Relaxed structures from a DFT study of RuO4 adsorbed on bare Cu2O(111)

They can include metastable forms and reference structures, such as a clean host or a free molecule. Learned potentials proposed many of the starting structures, and made any amorphous part.

A slab (64 Cu, 36 O and 1 Ru atoms), relaxed in r2SCAN+rVV10 with the first 48 atoms held:
101
Lattice="11.9648 0 0 -5.9824 10.3618 0 0 0 26" pbc="T T F"
O 3.5 1.739 5
O 9.482 1.739 5
O 0.509 6.92 5
O 6.491 6.92 5
Cu -1.04 2.603 5.627
Cu 4.942 2.603 5.627
Cu -4.031 7.784 5.627
Cu 1.951 7.784 5.627
Cu 3.378 0.077 5.687
Cu 9.361 0.077 5.687
Cu 2.124 2.662 5.716
Cu 8.107 2.662 5.716
Cu 0.387 5.258 5.687
Cu 6.369 5.258 5.687
Cu -0.867 7.843 5.716
Cu 5.116 7.843 5.716
O 0.505 3.472 6.111
O 6.487 3.472 6.111
O -2.486 8.653 6.111
O 3.496 8.653 6.111
Cu -2.011 4.684 6.224
Cu 3.971 4.684 6.224
Cu -5.002 9.865 6.224
Cu 0.98 9.865 6.224
O -0.15 0.395 7.472
O 5.833 0.395 7.472
O -3.141 5.576 7.472
O 2.841 5.576 7.472
Cu 0.05 3.676 7.914
Cu 6.032 3.676 7.914
Cu -2.941 8.857 7.914
Cu 3.041 8.857 7.914
Cu 1.334 1.229 8.211
Cu 4.325 1.218 8.158
Cu 7.316 1.229 8.211
Cu 10.307 1.218 8.158
Cu -1.658 6.41 8.211
Cu 1.334 6.399 8.158
Cu 4.325 6.41 8.211
Cu 7.316 6.399 8.158
Cu 2.772 3.872 8.253
Cu 8.754 3.872 8.253
Cu -0.219 9.053 8.253
Cu 5.763 9.053 8.253
O 2.842 2.11 8.836
O 8.824 2.11 8.836
O -0.149 7.291 8.836
O 5.833 7.291 8.836
O -3.217 9.168 9.737
O -0.22 3.765 9.764
O 5.7 3.77 9.752
O 2.759 8.917 9.757
Cu -1.698 4.739 10.342
Cu 7.206 4.743 10.276
Cu -3.22 7.425 10.388
Cu -0.281 2.044 10.5
Cu 5.783 2.059 10.505
Cu 1.239 4.655 10.533
Cu 4.239 4.661 10.515
Cu 4.233 9.757 10.541
Cu -4.74 9.923 10.51
Cu -1.675 9.919 10.492
Cu 8.766 1.853 10.649
Cu 2.743 2.17 10.604
Cu 2.762 7.229 10.573
Cu 1.306 9.785 10.558
Cu 5.77 7.155 10.652
Cu -0.195 7.289 10.659
O -3.229 5.647 10.879
O 5.825 0.347 11.264
O 11.669 0.324 11.255
O 2.743 5.496 11.276
O 2.667 2.241 12.372
O 8.752 1.633 12.48
Cu 8.528 4.626 12.456
O 5.844 7.002 12.472
O -0.315 7.301 12.483
Cu 2.685 0.365 12.711
Cu 4.379 3.011 12.721
Cu 1.004 3.087 12.749
Cu 7.271 8.106 12.744
Cu -0.447 5.498 12.768
Cu -1.84 8.265 12.752
Cu 10.125 2.784 12.861
Cu 6.005 5.221 12.862
Cu 4.257 7.8 12.915
Cu 1.336 7.963 12.911
Cu 2.833 10.228 12.944
Cu 0.312 0.688 13.012
Cu 5.142 0.695 13.002
Cu 7.294 2.628 12.96
Cu 2.701 4.871 13.071
O -0.513 3.837 13.421
O -3.321 9.046 13.379
O 5.905 3.571 13.556
O 2.837 8.586 13.659
O 3.91 1.091 14.39
O 1.118 1.602 14.444
O 2.919 3.809 14.583
Ru 2.678 2.138 15.249
O 2.639 1.999 16.911

A slab (64 Cu, 36 O and 1 Ru atoms), relaxed in r2SCAN+rVV10 with the first 48 atoms held:
101
Lattice="11.9648 0 0 -5.9824 10.3618 0 0 0 26" pbc="T T F"
O 3.5 1.739 5
O 9.482 1.739 5
O 0.509 6.92 5
O 6.491 6.92 5
Cu -1.04 2.603 5.627
Cu 4.942 2.603 5.627
Cu -4.031 7.784 5.627
Cu 1.951 7.784 5.627
Cu 3.378 0.077 5.687
Cu 9.361 0.077 5.687
Cu 2.124 2.662 5.716
Cu 8.107 2.662 5.716
Cu 0.387 5.258 5.687
Cu 6.369 5.258 5.687
Cu -0.867 7.843 5.716
Cu 5.116 7.843 5.716
O 0.505 3.472 6.111
O 6.487 3.472 6.111
O -2.486 8.653 6.111
O 3.496 8.653 6.111
Cu -2.011 4.684 6.224
Cu 3.971 4.684 6.224
Cu -5.002 9.865 6.224
Cu 0.98 9.865 6.224
O -0.15 0.395 7.472
O 5.833 0.395 7.472
O -3.141 5.576 7.472
O 2.841 5.576 7.472
Cu 0.05 3.676 7.914
Cu 6.032 3.676 7.914
Cu -2.941 8.857 7.914
Cu 3.041 8.857 7.914
Cu 1.334 1.229 8.211
Cu 4.325 1.218 8.158
Cu 7.316 1.229 8.211
Cu 10.307 1.218 8.158
Cu -1.658 6.41 8.211
Cu 1.334 6.399 8.158
Cu 4.325 6.41 8.211
Cu 7.316 6.399 8.158
Cu 2.772 3.872 8.253
Cu 8.754 3.872 8.253
Cu -0.219 9.053 8.253
Cu 5.763 9.053 8.253
O 2.842 2.11 8.836
O 8.824 2.11 8.836
O -0.149 7.291 8.836
O 5.833 7.291 8.836
O 5.713 3.897 9.745
O -3.255 9.117 9.737
O -0.211 3.664 9.757
O 2.803 8.865 9.764
Cu -1.669 4.688 10.292
Cu 7.237 4.8 10.323
Cu 1.311 9.852 10.286
Cu 5.771 2.175 10.432
Cu -3.197 7.389 10.408
Cu -1.729 9.945 10.388
Cu -0.254 1.936 10.501
Cu 1.259 4.547 10.522
Cu 4.228 4.685 10.55
Cu -4.767 9.854 10.538
Cu 8.714 1.78 10.642
Cu 2.833 2.089 10.616
Cu 2.787 7.163 10.553
Cu 4.28 9.673 10.591
Cu -0.192 7.056 10.653
Cu 5.887 7.259 10.675
O -3.16 5.623 10.915
O 5.799 0.413 10.976
O 2.708 5.451 11.315
O 11.685 0.255 11.353
O 2.823 2.074 12.391
Cu 8.791 4.436 12.389
O 8.535 1.402 12.452
O -0.297 6.773 12.473
O 6.037 7.199 12.512
Cu 0.099 9.653 12.484
Cu 1.057 2.817 12.601
Cu -0.543 4.994 12.82
Cu 6.054 5.37 12.805
Cu 4.33 7.819 12.838
Cu -4.426 8.227 12.836
Cu 3.058 0.285 12.892
Cu 9.994 2.421 12.893
Cu 7.233 2.624 12.882
Cu 4.432 2.889 12.882
Cu -1.621 7.963 12.89
Cu 2.569 9.988 12.929
Cu 1.262 7.6 12.989
Cu 0.567 0.394 13.059
Cu 2.671 4.728 13.059
O -0.521 3.308 13.408
O 5.935 3.699 13.475
O 2.777 8.33 13.598
O -2.935 8.967 13.553
O 3.905 1.525 14.531
O 1.185 1.182 14.622
O 2.377 3.834 14.638
Ru 2.481 2.186 15.357
O 2.608 2.135 17.025

A slab (64 Cu, 36 O and 1 Ru atoms), relaxed in r2SCAN+rVV10 with the first 48 atoms held:
101
Lattice="11.9648 0 0 -5.9824 10.3618 0 0 0 26" pbc="T T F"
O 3.5 1.739 5
O 9.482 1.739 5
O 0.509 6.92 5
O 6.491 6.92 5
Cu -1.04 2.603 5.627
Cu 4.942 2.603 5.627
Cu -4.031 7.784 5.627
Cu 1.951 7.784 5.627
Cu 3.378 0.077 5.687
Cu 9.361 0.077 5.687
Cu 2.124 2.662 5.716
Cu 8.107 2.662 5.716
Cu 0.387 5.258 5.687
Cu 6.369 5.258 5.687
Cu -0.867 7.843 5.716
Cu 5.116 7.843 5.716
O 0.505 3.472 6.111
O 6.487 3.472 6.111
O -2.486 8.653 6.111
O 3.496 8.653 6.111
Cu -2.011 4.684 6.224
Cu 3.971 4.684 6.224
Cu -5.002 9.865 6.224
Cu 0.98 9.865 6.224
O -0.15 0.395 7.472
O 5.833 0.395 7.472
O -3.141 5.576 7.472
O 2.841 5.576 7.472
Cu 0.05 3.676 7.914
Cu 6.032 3.676 7.914
Cu -2.941 8.857 7.914
Cu 3.041 8.857 7.914
Cu 1.334 1.229 8.211
Cu 4.325 1.218 8.158
Cu 7.316 1.229 8.211
Cu 10.307 1.218 8.158
Cu -1.658 6.41 8.211
Cu 1.334 6.399 8.158
Cu 4.325 6.41 8.211
Cu 7.316 6.399 8.158
Cu 2.772 3.872 8.253
Cu 8.754 3.872 8.253
Cu -0.219 9.053 8.253
Cu 5.763 9.053 8.253
O 2.842 2.11 8.836
O 8.824 2.11 8.836
O -0.149 7.291 8.836
O 5.833 7.291 8.836
O 5.703 3.763 9.748
O -3.227 9.161 9.734
O -0.211 3.78 9.762
O 2.749 8.919 9.759
Cu -1.697 4.737 10.345
Cu 7.208 4.734 10.271
Cu -3.222 7.415 10.378
Cu 5.785 2.045 10.499
Cu -0.275 2.057 10.496
Cu 1.262 4.662 10.524
Cu 4.248 4.663 10.521
Cu -4.753 9.921 10.495
Cu -1.689 9.92 10.499
Cu 8.752 1.855 10.645
Cu 2.767 2.15 10.613
Cu 5.727 7.142 10.648
Cu 2.773 7.239 10.596
Cu 1.3 9.775 10.587
Cu 4.216 9.763 10.554
Cu -0.169 7.312 10.661
O -3.227 5.64 10.879
O 11.66 0.332 11.239
O 5.814 0.338 11.278
O 2.754 5.504 11.289
O 2.652 2.198 12.387
O 8.738 1.68 12.474
Cu 8.47 4.671 12.481
O 5.798 6.991 12.465
O -0.272 7.31 12.486
Cu 2.668 0.316 12.664
Cu 4.375 3 12.654
Cu 0.996 3.072 12.7
Cu 7.255 8.053 12.711
Cu -1.816 8.246 12.733
Cu 10.117 2.825 12.837
Cu -0.393 5.509 12.755
Cu 5.956 5.213 12.865
Cu 4.247 7.847 12.913
Cu 1.361 8.007 12.913
Cu 2.825 10.282 12.947
Cu 5.08 0.621 13.005
Cu 0.28 0.716 12.991
Cu 7.276 2.659 12.966
Cu 2.675 4.841 13.063
O -3.328 8.991 13.32
O -0.498 3.847 13.391
O 5.867 3.567 13.557
O 2.847 8.65 13.675
O 4.001 1.091 14.464
O 1.132 1.357 14.511
O 2.671 3.82 14.607
Ru 2.662 2.099 15.187
O 2.715 2.039 16.86

A slab (64 Cu, 36 O and 1 Ru atoms), relaxed in r2SCAN+rVV10 with the first 48 atoms held:
101
Lattice="11.9648 0 0 -5.9824 10.3618 0 0 0 26" pbc="T T F"
O 3.5 1.739 5
O 9.482 1.739 5
O 0.509 6.92 5
O 6.491 6.92 5
Cu -1.04 2.603 5.627
Cu 4.942 2.603 5.627
Cu -4.031 7.784 5.627
Cu 1.951 7.784 5.627
Cu 3.378 0.077 5.687
Cu 9.361 0.077 5.687
Cu 2.124 2.662 5.716
Cu 8.107 2.662 5.716
Cu 0.387 5.258 5.687
Cu 6.369 5.258 5.687
Cu -0.867 7.843 5.716
Cu 5.116 7.843 5.716
O 0.505 3.472 6.111
O 6.487 3.472 6.111
O -2.486 8.653 6.111
O 3.496 8.653 6.111
Cu -2.011 4.684 6.224
Cu 3.971 4.684 6.224
Cu -5.002 9.865 6.224
Cu 0.98 9.865 6.224
O -0.15 0.395 7.472
O 5.833 0.395 7.472
O -3.141 5.576 7.472
O 2.841 5.576 7.472
Cu 0.05 3.676 7.914
Cu 6.032 3.676 7.914
Cu -2.941 8.857 7.914
Cu 3.041 8.857 7.914
Cu 1.334 1.229 8.211
Cu 4.325 1.218 8.158
Cu 7.316 1.229 8.211
Cu 10.307 1.218 8.158
Cu -1.658 6.41 8.211
Cu 1.334 6.399 8.158
Cu 4.325 6.41 8.211
Cu 7.316 6.399 8.158
Cu 2.772 3.872 8.253
Cu 8.754 3.872 8.253
Cu -0.219 9.053 8.253
Cu 5.763 9.053 8.253
O 2.842 2.11 8.836
O 8.824 2.11 8.836
O -0.149 7.291 8.836
O 5.833 7.291 8.836
O -0.226 3.989 9.737
O 5.749 3.733 9.757
O -3.211 8.947 9.764
O 2.709 8.953 9.753
Cu -4.689 9.92 10.343
Cu 4.215 9.925 10.276
Cu -0.228 2.245 10.387
Cu 7.223 4.574 10.542
Cu -1.751 4.742 10.508
Cu 1.316 4.739 10.492
Cu -3.272 7.226 10.5
Cu 2.792 7.241 10.504
Cu -1.752 9.836 10.534
Cu 1.248 9.842 10.518
Cu 5.752 2.046 10.575
Cu 4.297 4.603 10.559
Cu 5.773 7.035 10.648
Cu -0.247 7.352 10.604
Cu 8.762 1.98 10.653
Cu 2.796 2.106 10.659
O -0.237 0.467 10.878
O 5.734 0.313 11.28
O 2.834 5.529 11.262
O 8.676 5.505 11.252
O -0.322 7.425 12.372
O 8.836 1.832 12.473
O 2.676 2.114 12.483
O 5.755 6.818 12.479
Cu 5.538 9.815 12.46
Cu 10.263 2.936 12.746
Cu -0.3 5.548 12.71
Cu 1.389 8.195 12.721
Cu 2.542 0.312 12.771
Cu 1.153 3.084 12.752
Cu -1.989 8.262 12.752
Cu 8.995 0.05 12.861
Cu 7.248 2.63 12.911
Cu 4.325 2.782 12.908
Cu 5.818 5.052 12.942
Cu 7.129 7.968 12.861
Cu -2.673 5.852 13.011
Cu 2.153 5.877 13
Cu 4.3 7.816 12.959
Cu -0.294 10.048 13.074
O -0.325 3.87 13.382
O -3.506 9.013 13.425
O 2.912 8.762 13.555
O 5.825 3.41 13.655
O 0.928 6.282 14.393
O -1.868 6.776 14.437
O -0.082 8.992 14.589
Ru -0.314 7.318 15.25
O -0.357 7.177 16.912

A slab (64 Cu, 36 O and 1 Ru atoms), relaxed in r2SCAN+rVV10 with the first 48 atoms held:
101
Lattice="11.9648 0 0 -5.9824 10.3618 0 0 0 26" pbc="T T F"
O 3.5 1.739 5
O 9.482 1.739 5
O 0.509 6.92 5
O 6.491 6.92 5
Cu -1.04 2.603 5.627
Cu 4.942 2.603 5.627
Cu -4.031 7.784 5.627
Cu 1.951 7.784 5.627
Cu 3.378 0.077 5.687
Cu 9.361 0.077 5.687
Cu 2.124 2.662 5.716
Cu 8.107 2.662 5.716
Cu 0.387 5.258 5.687
Cu 6.369 5.258 5.687
Cu -0.867 7.843 5.716
Cu 5.116 7.843 5.716
O 0.505 3.472 6.111
O 6.487 3.472 6.111
O -2.486 8.653 6.111
O 3.496 8.653 6.111
Cu -2.011 4.684 6.224
Cu 3.971 4.684 6.224
Cu -5.002 9.865 6.224
Cu 0.98 9.865 6.224
O -0.15 0.395 7.472
O 5.833 0.395 7.472
O -3.141 5.576 7.472
O 2.841 5.576 7.472
Cu 0.05 3.676 7.914
Cu 6.032 3.676 7.914
Cu -2.941 8.857 7.914
Cu 3.041 8.857 7.914
Cu 1.334 1.229 8.211
Cu 4.325 1.218 8.158
Cu 7.316 1.229 8.211
Cu 10.307 1.218 8.158
Cu -1.658 6.41 8.211
Cu 1.334 6.399 8.158
Cu 4.325 6.41 8.211
Cu 7.316 6.399 8.158
Cu 2.772 3.872 8.253
Cu 8.754 3.872 8.253
Cu -0.219 9.053 8.253
Cu 5.763 9.053 8.253
O 2.842 2.11 8.836
O 8.824 2.11 8.836
O -0.149 7.291 8.836
O 5.833 7.291 8.836
O 5.706 3.665 9.748
O -3.196 9.113 9.746
O -0.201 3.895 9.755
O 2.704 8.866 9.752
Cu 7.183 4.677 10.274
Cu -1.715 4.804 10.339
Cu 4.21 9.842 10.271
Cu -0.238 2.174 10.441
Cu -3.233 7.382 10.408
Cu -4.713 9.948 10.4
Cu 5.781 1.938 10.495
Cu 4.253 4.562 10.522
Cu 2.743 7.17 10.549
Cu -1.669 9.845 10.53
Cu 8.832 1.79 10.646
Cu 2.717 2.083 10.611
Cu 1.29 4.683 10.552
Cu 1.243 9.688 10.587
Cu 5.775 7.057 10.654
Cu -0.303 7.253 10.67
O 8.672 5.615 10.909
O 11.681 0.409 10.972
O 2.805 5.461 11.317
O 5.8 0.259 11.351
O 2.648 2.064 12.386
Cu 8.67 4.433 12.386
O 8.948 1.403 12.459
O 5.818 6.767 12.476
O -0.519 7.211 12.502
Cu 5.423 9.648 12.479
Cu 4.421 2.806 12.579
Cu 6.047 4.981 12.804
Cu -0.542 5.386 12.814
Cu 1.188 7.825 12.84
Cu -2.024 8.229 12.838
Cu 2.434 0.278 12.902
Cu 7.475 2.412 12.874
Cu 10.239 2.635 12.895
Cu 1.058 2.898 12.891
Cu 7.138 7.958 12.903
Cu 2.952 9.986 12.928
Cu 4.937 0.393 13.049
Cu 4.259 7.596 12.985
Cu 2.844 4.732 13.059
O 6.012 3.288 13.37
O -0.435 3.718 13.491
O 2.746 8.329 13.595
O -3.513 8.962 13.567
O 1.598 1.539 14.547
O 4.316 1.183 14.609
O 3.134 3.842 14.639
Ru 3.033 2.194 15.356
O 2.913 2.137 17.025

A slab (64 Cu, 36 O and 1 Ru atoms), relaxed in r2SCAN+rVV10 with the first 48 atoms held:
101
Lattice="11.9648 0 0 -5.9824 10.3618 0 0 0 26" pbc="T T F"
O 3.5 1.739 5
O 9.482 1.739 5
O 0.509 6.92 5
O 6.491 6.92 5
Cu -1.04 2.603 5.627
Cu 4.942 2.603 5.627
Cu -4.031 7.784 5.627
Cu 1.951 7.784 5.627
Cu 3.378 0.077 5.687
Cu 9.361 0.077 5.687
Cu 2.124 2.662 5.716
Cu 8.107 2.662 5.716
Cu 0.387 5.258 5.687
Cu 6.369 5.258 5.687
Cu -0.867 7.843 5.716
Cu 5.116 7.843 5.716
O 0.505 3.472 6.111
O 6.487 3.472 6.111
O -2.486 8.653 6.111
O 3.496 8.653 6.111
Cu -2.011 4.684 6.224
Cu 3.971 4.684 6.224
Cu -5.002 9.865 6.224
Cu 0.98 9.865 6.224
O -0.15 0.395 7.472
O 5.833 0.395 7.472
O -3.141 5.576 7.472
O 2.841 5.576 7.472
Cu 0.05 3.676 7.914
Cu 6.032 3.676 7.914
Cu -2.941 8.857 7.914
Cu 3.041 8.857 7.914
Cu 1.334 1.229 8.211
Cu 4.325 1.218 8.158
Cu 7.316 1.229 8.211
Cu 10.307 1.218 8.158
Cu -1.658 6.41 8.211
Cu 1.334 6.399 8.158
Cu 4.325 6.41 8.211
Cu 7.316 6.399 8.158
Cu 2.772 3.872 8.253
Cu 8.754 3.872 8.253
Cu -0.219 9.053 8.253
Cu 5.763 9.053 8.253
O 2.842 2.11 8.836
O 8.824 2.11 8.836
O -0.149 7.291 8.836
O 5.833 7.291 8.836
O -0.214 3.897 9.741
O 5.716 3.878 9.743
O -3.339 8.937 9.727
O 2.788 9.046 9.745
Cu 5.716 2.114 10.325
Cu -1.835 9.858 10.266
Cu -0.173 2.114 10.389
Cu -1.707 4.831 10.39
Cu 1.297 4.755 10.366
Cu 2.809 7.315 10.401
Cu 1.24 9.85 10.4
Cu 4.329 9.849 10.417
Cu -4.769 9.857 10.421
Cu 4.249 4.748 10.479
Cu 7.208 4.719 10.477
Cu -3.307 7.237 10.475
Cu 8.325 1.937 10.641
Cu 2.568 2.193 10.64
Cu -0.594 7.438 10.602
Cu 5.888 7.276 10.671
O 5.654 0.346 10.892
O -0.204 0.383 11.138
O 2.752 5.622 11.147
O 8.716 5.536 11.202
O 10.105 2.529 11.439
O 2.213 2.34 12.433
O -0.886 7.899 12.362
Cu 4.707 0.863 12.467
O 7.891 1.664 12.485
O 5.958 7.302 12.513
Cu 0.942 8.211 12.569
Cu 4.237 7.9 12.713
Cu 5.694 5.504 12.839
Cu 1.869 5.727 12.795
Cu 2.326 10.213 12.839
Cu 6.498 2.754 12.93
Cu 3.817 3.108 12.921
Cu 8.837 4.773 12.884
Cu -2.215 8.883 13.117
Cu -0.059 0.471 13.17
Cu 2.377 0.704 13.231
Ru 9.848 2.238 13.186
O 2.597 8.448 13.194
Cu -4.845 8.536 13.202
Cu 1.108 3.546 13.335
Cu -0.437 6.39 13.301
O 5.278 3.912 13.566
O 9.976 0.489 13.656
O -0.262 2.319 13.93
O -3.603 9.498 14.085
O 0.638 5.175 14.19
O 9.237 3.68 14.316
Cu -1.042 4.409 14.449

A slab (64 Cu, 36 O and 1 Ru atoms), relaxed in r2SCAN+rVV10 with the first 48 atoms held:
101
Lattice="11.9648 0 0 -5.9824 10.3618 0 0 0 26" pbc="T T F"
O 3.5 1.739 5
O 9.482 1.739 5
O 0.509 6.92 5
O 6.491 6.92 5
Cu -1.04 2.603 5.627
Cu 4.942 2.603 5.627
Cu -4.031 7.784 5.627
Cu 1.951 7.784 5.627
Cu 3.378 0.077 5.687
Cu 9.361 0.077 5.687
Cu 2.124 2.662 5.716
Cu 8.107 2.662 5.716
Cu 0.387 5.258 5.687
Cu 6.369 5.258 5.687
Cu -0.867 7.843 5.716
Cu 5.116 7.843 5.716
O 0.505 3.472 6.111
O 6.487 3.472 6.111
O -2.486 8.653 6.111
O 3.496 8.653 6.111
Cu -2.011 4.684 6.224
Cu 3.971 4.684 6.224
Cu -5.002 9.865 6.224
Cu 0.98 9.865 6.224
O -0.15 0.395 7.472
O 5.833 0.395 7.472
O -3.141 5.576 7.472
O 2.841 5.576 7.472
Cu 0.05 3.676 7.914
Cu 6.032 3.676 7.914
Cu -2.941 8.857 7.914
Cu 3.041 8.857 7.914
Cu 1.334 1.229 8.211
Cu 4.325 1.218 8.158
Cu 7.316 1.229 8.211
Cu 10.307 1.218 8.158
Cu -1.658 6.41 8.211
Cu 1.334 6.399 8.158
Cu 4.325 6.41 8.211
Cu 7.316 6.399 8.158
Cu 2.772 3.872 8.253
Cu 8.754 3.872 8.253
Cu -0.219 9.053 8.253
Cu 5.763 9.053 8.253
O 2.842 2.11 8.836
O 8.824 2.11 8.836
O -0.149 7.291 8.836
O 5.833 7.291 8.836
O -0.235 3.978 9.734
O 2.712 8.944 9.748
O 5.74 3.739 9.759
O -3.202 8.961 9.762
Cu -4.688 9.918 10.345
Cu 4.218 9.914 10.271
Cu -0.231 2.233 10.378
Cu -1.762 4.739 10.496
Cu 1.302 4.738 10.499
Cu -3.266 7.239 10.496
Cu 2.793 7.226 10.499
Cu -1.729 9.844 10.523
Cu 1.256 9.844 10.52
Cu 8.717 1.961 10.648
Cu 5.765 2.06 10.596
Cu 4.291 4.595 10.587
Cu 7.206 4.584 10.554
Cu 5.761 7.037 10.645
Cu -0.224 7.329 10.613
Cu 2.824 2.133 10.661
O -0.235 0.459 10.88
O 8.669 5.513 11.239
O 5.745 0.324 11.288
O 2.822 5.519 11.278
O -0.343 7.376 12.387
O 8.788 1.808 12.465
O 2.722 2.132 12.486
O 5.746 6.863 12.475
Cu 5.475 9.854 12.483
Cu 10.246 2.87 12.711
Cu 1.177 3.066 12.734
Cu -0.327 5.494 12.667
Cu 1.38 8.178 12.654
Cu -1.997 8.255 12.698
Cu 2.6 0.331 12.754
Cu 7.126 8.008 12.836
Cu 8.944 0.03 12.866
Cu 7.239 2.667 12.915
Cu 4.355 2.829 12.914
Cu 5.819 5.104 12.948
Cu 2.087 5.8 13.004
Cu -2.716 5.901 12.991
Cu 4.283 7.841 12.966
Cu -0.316 10.022 13.061
O -0.337 3.807 13.321
O -3.489 9.031 13.39
O 2.872 8.746 13.556
O 5.841 3.472 13.676
O 1.005 6.27 14.462
O -1.863 6.535 14.513
O -0.324 9.001 14.605
Ru -0.333 7.279 15.185
O -0.279 7.222 16.858

A slab (64 Cu and 32 O atoms), relaxed in r2SCAN+rVV10 with the first 48 atoms held:
96
Lattice="11.9648 0 0 -5.9824 10.3618 0 0 0 26" pbc="T T F"
O 3.5 1.739 5
O 9.482 1.739 5
O 0.509 6.92 5
O 6.491 6.92 5
Cu -1.04 2.603 5.627
Cu 4.942 2.603 5.627
Cu -4.031 7.784 5.627
Cu 1.951 7.784 5.627
Cu 3.378 0.077 5.687
Cu 9.361 0.077 5.687
Cu 2.124 2.662 5.716
Cu 8.107 2.662 5.716
Cu 0.387 5.258 5.687
Cu 6.369 5.258 5.687
Cu -0.867 7.843 5.716
Cu 5.116 7.843 5.716
O 0.505 3.472 6.111
O 6.487 3.472 6.111
O -2.486 8.653 6.111
O 3.496 8.653 6.111
Cu -2.011 4.684 6.224
Cu 3.971 4.684 6.224
Cu -5.002 9.865 6.224
Cu 0.98 9.865 6.224
O -0.15 0.395 7.472
O 5.833 0.395 7.472
O -3.141 5.576 7.472
O 2.841 5.576 7.472
Cu 0.05 3.676 7.914
Cu 6.032 3.676 7.914
Cu -2.941 8.857 7.914
Cu 3.041 8.857 7.914
Cu 1.334 1.229 8.211
Cu 4.325 1.218 8.158
Cu 7.316 1.229 8.211
Cu 10.307 1.218 8.158
Cu -1.658 6.41 8.211
Cu 1.334 6.399 8.158
Cu 4.325 6.41 8.211
Cu 7.316 6.399 8.158
Cu 2.772 3.872 8.253
Cu 8.754 3.872 8.253
Cu -0.219 9.053 8.253
Cu 5.763 9.053 8.253
O 2.842 2.11 8.836
O 8.824 2.11 8.836
O -0.149 7.291 8.836
O 5.833 7.291 8.836
O 5.738 3.76 9.738
O -0.247 4 9.715
O -3.34 8.912 9.742
O 2.777 8.981 9.742
Cu 1.335 4.796 10.29
Cu -1.792 9.793 10.282
Cu -4.791 9.944 10.302
Cu 5.741 2.021 10.391
Cu -0.272 2.293 10.449
Cu 4.27 4.633 10.427
Cu 7.188 4.754 10.361
Cu -1.735 4.859 10.441
Cu 1.28 9.829 10.445
Cu 4.212 9.985 10.362
Cu -3.281 7.221 10.53
Cu 2.802 7.276 10.465
Cu 2.628 1.827 10.636
Cu 8.602 1.87 10.67
Cu 5.759 7.029 10.66
Cu -0.295 7.415 10.663
O 5.692 0.274 10.998
O -0.277 0.539 10.997
O 2.837 5.548 11.129
O 8.67 5.506 11.258
Cu 8.686 3.856 12.154
O 2.33 1.498 12.434
Cu 5.826 9.642 12.414
O 8.458 2.041 12.547
Cu -0.924 3.688 12.46
O 5.64 6.651 12.473
O -0.394 7.661 12.492
Cu 4.785 0.137 12.673
Cu 8.786 0.233 12.744
Cu 1.987 5.018 12.701
Cu 4.263 7.831 12.814
Cu 1.338 8.268 12.763
Cu 5.418 4.88 12.921
Cu 3.845 2.387 13.01
Cu 6.716 2.495 12.992
Cu 1.237 2.789 13.083
Cu -0.169 5.952 13.088
Cu 7.028 7.678 13.086
Cu -2.027 8.19 13.091
Cu -3.653 10.16 13.104
O 2.929 8.896 13.344
O 5.241 3.257 13.691
O 0.433 4.316 13.701
O -3.596 8.544 13.893
